Relaxed structures: Pnma Ca2Ge(011) on Cmcm Ta3N5(001)

1 cell of Ca2Ge(011) on 4 of Ta3N5(001), with [100] along [100]; the film is strained by +1.7% and +0.3% in the plane and −0.4% along its normal. The learned potential PET-MAD placed the film on the substrate, for up to three pairs of terminations. DFT then relaxed up to 6 Å on each side of the interface, with the rest of the substrate held and the rest of the film rigid, and the same atoms of each slab alone.

The strained slab of Pnma Ca2Ge(011) alone (48 Ca and 24 Ge atoms), relaxed in r2SCAN+rVV10:
72
Lattice="-7.7481 0 0 0 -10.2404 0 0 0 38.4" pbc="T T F"
Ca -4.245 -5.981 7.234
Ca -1.571 -0.861 7.232
Ca -7.396 -8.194 7.858
Ca -6.166 -3.072 7.858
Ge -2.684 -8.389 8.163
Ge -3.13 -3.269 8.163
Ge -6.572 -5.685 9.214
Ge -6.991 -0.565 9.213
Ca -1.791 -5.733 9.279
Ca -4.022 -0.612 9.281
Ca -4.816 -7.714 10.509
Ca -0.997 -2.596 10.506
Ca -1.17 -8.992 10.987
Ca -4.642 -3.872 10.989
Ca -7.497 -5.869 12.112
Ca -6.064 -0.75 12.111
Ge -2.866 -6.078 12.237
Ge -2.946 -0.958 12.236
Ge -6.743 -8.412 13.459
Ge -6.816 -3.292 13.459
Ca -3.657 -8.63 13.587
Ca -2.154 -3.507 13.587
Ca -4.974 -5.518 14.66
Ca -0.837 -0.398 14.655
Ca -1.105 -6.688 15.27
Ca -4.707 -1.562 15.275
Ca -6.029 -8.695 16.344
Ca -7.531 -3.576 16.342
Ge -2.946 -8.913 16.471
Ge -2.866 -3.793 16.472
Ge -6.743 -6.127 17.694
Ge -6.816 -1.007 17.694
Ca -3.657 -6.345 17.822
Ca -2.154 -1.222 17.822
Ca -0.837 -8.353 18.89
Ca -4.974 -3.233 18.895
Ca -4.707 -9.517 19.51
Ca -1.105 -4.403 19.505
Ca -6.029 -6.409 20.578
Ca -7.531 -1.291 20.577
Ge -2.946 -6.628 20.706
Ge -2.866 -1.508 20.707
Ge -6.816 -8.962 21.929
Ge -6.743 -3.841 21.929
Ca -2.154 -9.177 22.057
Ca -3.657 -4.06 22.057
Ca -0.837 -6.068 23.125
Ca -4.974 -0.947 23.13
Ca -4.707 -7.232 23.744
Ca -1.105 -2.118 23.739
Ca -7.531 -9.246 24.812
Ca -6.029 -4.124 24.813
Ge -2.866 -9.463 24.941
Ge -2.946 -4.343 24.941
Ge -6.816 -6.677 26.164
Ge -6.743 -1.556 26.163
Ca -2.154 -6.892 26.292
Ca -3.657 -1.774 26.291
Ca -5.041 -8.875 27.415
Ca -0.77 -3.754 27.414
Ca -0.932 -10.17 27.886
Ca -4.881 -5.047 27.892
Ca -0.145 -7.024 29.124
Ca -5.667 -1.903 29.128
Ge -3.115 -7.049 29.181
Ge -2.701 -1.931 29.179
Ge -6.551 -9.491 30.264
Ge -7.008 -4.372 30.263
Ca -3.538 -9.66 30.537
Ca -2.276 -4.537 30.537
Ca -5.435 -6.77 31.199
Ca -0.388 -1.651 31.191
